Relaxed structures: In0.125Ga0.875N/GaN on Al0.5Ga0.5N(0001)

Each layer is strained to the substrate's lattice, and an alloy is one quasirandom cell.

Bulk In0.125Ga0.875N, strained in its (0001) plane (In0.125Ga0.875N), relaxed in r2SCAN+rVV10:
{"group": "Cm", "cell": {"a": 10.884, "b": 6.284, "c": 10.651, "beta": 90.0}, "sites": [["Ga", "2a", 0.1655, 0, 0.6271], ["Ga", "2a", 0.1657, 0.5, 0.1276], ["Ga", "2a", 0.1677, 0, 0.1234], ["Ga", "2a", 0.333, 0, 0.3749], ["Ga", "2a", 0.3341, 0, 0.875], ["Ga", "2a", 0.3363, 0.5, 0.3701], ["Ga", "4b", 0.0821, 0.2496, 0.879], ["Ga", "4b", 0.0835, 0.2457, 0.3693], ["Ga", "4b", 0.4169, 0.247, 0.1266], ["Ga", "4b", 0.4179, 0.2482, 0.6208], ["In", "2a", 0.1623, 0.5, 0.6155], ["In", "2a", 0.334, 0.5, 0.8721], ["N", "2a", 0.1572, 0.5, 0.9455], ["N", "2a", 0.1666, 0, 0.4413], ["N", "2a", 0.167, 0.5, 0.4188], ["N", "2a", 0.1677, 0, 0.9399], ["N", "2a", 0.3324, 0, 0.1921], ["N", "2a", 0.3337, 0, 0.6886], ["N", "2a", 0.3345, 0.5, 0.1865], ["N", "2a", 0.3417, 0.5, 0.6763], ["N", "4b", 0.0778, 0.2363, 0.6964], ["N", "4b", 0.0835, 0.2469, 0.1877], ["N", "4b", 0.4182, 0.249, 0.4367], ["N", "4b", 0.4204, 0.2345, 0.9462]]}

A superlattice of the two layers (44 Ga, 4 In and 48 N atoms), relaxed in r2SCAN:
96
Lattice="6.284 0 0 -3.142 5.4421 0 0 0 31.6154" pbc="T T T"
N 1.667 0.869 0.595
N 4.617 0.869 0.595
N 0 3.738 0.618
N 3.142 3.624 0.658
Ga 3.142 1.811 1.343
Ga -1.577 4.554 1.311
Ga 1.577 4.554 1.311
In 0 1.809 1.378
N 3.142 1.815 3.329
N -1.659 4.601 3.252
N 1.659 4.601 3.252
N 0 1.728 3.463
Ga 1.582 0.899 4.048
Ga 4.702 0.899 4.048
Ga 3.142 3.644 3.981
In 0 3.681 4.102
N 1.577 0.893 6.008
N 4.707 0.893 6.008
N 3.142 3.631 5.958
N 0 3.628 6.196
Ga 0 1.785 6.709
Ga 3.142 1.82 6.659
Ga -1.598 4.536 6.718
Ga 1.598 4.536 6.718
N 3.142 1.827 8.603
N -1.591 4.534 8.65
N 1.591 4.534 8.65
N 0 1.804 8.662
Ga 1.59 0.906 9.29
Ga 4.694 0.906 9.29
Ga 0 3.641 9.281
Ga 3.142 3.618 9.329
N 1.67 0.866 11.21
N 4.614 0.866 11.21
N 0 3.733 11.219
N 3.142 3.617 11.279
Ga -1.574 4.548 11.92
Ga 1.574 4.548 11.92
In 0 1.806 11.985
Ga 3.142 1.806 11.963
N 3.142 1.811 13.944
N -1.659 4.595 13.862
N 1.66 4.595 13.862
N 0 1.722 14.071
Ga 3.142 3.639 14.595
Ga 1.583 0.893 14.656
Ga 4.702 0.893 14.656
In 0 3.675 14.708
N 1.58 0.887 16.613
N 4.704 0.887 16.613
N 3.142 3.625 16.576
N 0 3.623 16.8
Ga 0 1.778 17.302
Ga 3.142 1.811 17.276
Ga -1.594 4.532 17.326
Ga 1.594 4.532 17.326
N 0 1.795 19.245
N 3.142 1.812 19.226
N -1.584 4.533 19.26
N 1.584 4.533 19.26
Ga 1.574 0.905 19.907
Ga 4.71 0.905 19.907
Ga 0 3.619 19.886
Ga 3.142 3.618 19.92
N 1.573 0.906 21.845
N 4.711 0.906 21.845
N 0 3.624 21.832
N 3.142 3.622 21.854
Ga 0 1.813 22.499
Ga 3.142 1.81 22.511
Ga -1.567 4.532 22.5
Ga 1.567 4.532 22.5
N 0 1.814 24.44
N 3.142 1.812 24.448
N -1.569 4.535 24.44
N 1.569 4.535 24.44
Ga 1.569 0.907 25.103
Ga 4.715 0.907 25.103
Ga 0 3.627 25.103
Ga 3.142 3.63 25.094
N 1.568 0.909 27.044
N 4.716 0.909 27.044
N 0 3.628 27.044
N 3.142 3.632 27.031
Ga 0 1.817 27.714
Ga 3.142 1.821 27.69
Ga -1.574 4.535 27.698
Ga 1.574 4.535 27.698
N 3.142 1.828 29.624
N -1.578 4.535 29.636
N 1.578 4.535 29.636
N 0 1.821 29.664
Ga 1.588 0.907 30.289
Ga 4.696 0.907 30.289
Ga 0 3.648 30.302
Ga 3.142 3.628 30.316

A superlattice of the two layers (45 Ga, 3 In and 48 N atoms), relaxed in r2SCAN:
96
Lattice="6.284 0 0 -3.142 5.4421 0 0 0 31.6154" pbc="T T T"
N 0 1.712 0.628
N -1.659 4.588 0.631
N 1.659 4.588 0.631
N 3.142 1.814 0.696
Ga 1.562 0.905 1.357
Ga 4.722 0.905 1.357
In 0 3.628 1.416
Ga 3.142 3.638 1.353
N 1.565 0.907 3.327
N 4.719 0.907 3.327
N 3.142 3.634 3.315
N 0 3.628 3.516
Ga 3.142 1.819 3.986
Ga -1.594 4.546 4.044
Ga 1.594 4.546 4.044
Ga 0 1.794 4.06
N 3.142 1.827 5.937
N 0 1.809 6.011
N -1.588 4.541 5.983
N 1.588 4.541 5.983
Ga 1.592 0.909 6.636
Ga 4.692 0.909 6.636
Ga 0 3.648 6.626
Ga 3.142 3.623 6.662
N 1.669 0.869 8.559
N 4.615 0.869 8.559
N 3.142 3.62 8.621
N 0 3.736 8.568
In 0 1.81 9.341
Ga 3.142 1.809 9.314
Ga -1.575 4.551 9.272
Ga 1.575 4.551 9.272
N -1.659 4.596 11.219
N 1.659 4.596 11.219
N 3.142 1.812 11.302
N 0 1.723 11.43
Ga 1.582 0.894 12.019
Ga 4.702 0.894 12.019
Ga 3.142 3.641 11.958
In 0 3.676 12.073
N 3.142 3.626 13.945
N 1.58 0.889 13.982
N 4.704 0.889 13.982
N 0 3.624 14.17
Ga 3.142 1.812 14.646
Ga 0 1.779 14.679
Ga -1.594 4.534 14.7
Ga 1.594 4.534 14.7
N 0 1.795 16.625
N 3.142 1.812 16.603
N -1.584 4.533 16.638
N 1.584 4.533 16.638
Ga 1.574 0.905 17.291
Ga 4.71 0.905 17.291
Ga 0 3.62 17.27
Ga 3.142 3.617 17.301
N 1.573 0.905 19.234
N 4.711 0.905 19.234
N 0 3.624 19.221
N 3.142 3.621 19.24
Ga 0 1.812 19.892
Ga 3.142 1.809 19.903
Ga -1.568 4.531 19.892
Ga 1.568 4.531 19.892
N 0 1.812 21.837
N 3.142 1.811 21.845
N -1.57 4.533 21.837
N 1.57 4.533 21.837
Ga 1.57 0.904 22.502
Ga 4.714 0.904 22.502
Ga 0 3.626 22.502
Ga 3.142 3.627 22.501
N 1.569 0.905 24.446
N 4.715 0.905 24.446
N 0 3.627 24.446
N 3.142 3.629 24.446
Ga 0 1.814 25.112
Ga 3.142 1.813 25.103
Ga -1.57 4.534 25.111
Ga 1.57 4.534 25.111
N 3.142 1.814 27.044
N 0 1.816 27.058
N -1.57 4.534 27.057
N 1.57 4.534 27.058
Ga 1.575 0.909 27.713
Ga 4.709 0.909 27.713
Ga 0 3.629 27.729
Ga 3.142 3.624 27.715
N 1.579 0.913 29.656
N 4.705 0.913 29.656
N 0 3.629 29.683
N 3.142 3.62 29.656
Ga 0 1.8 30.316
Ga 3.142 1.814 30.346
Ga -1.584 4.544 30.32
Ga 1.584 4.544 30.32
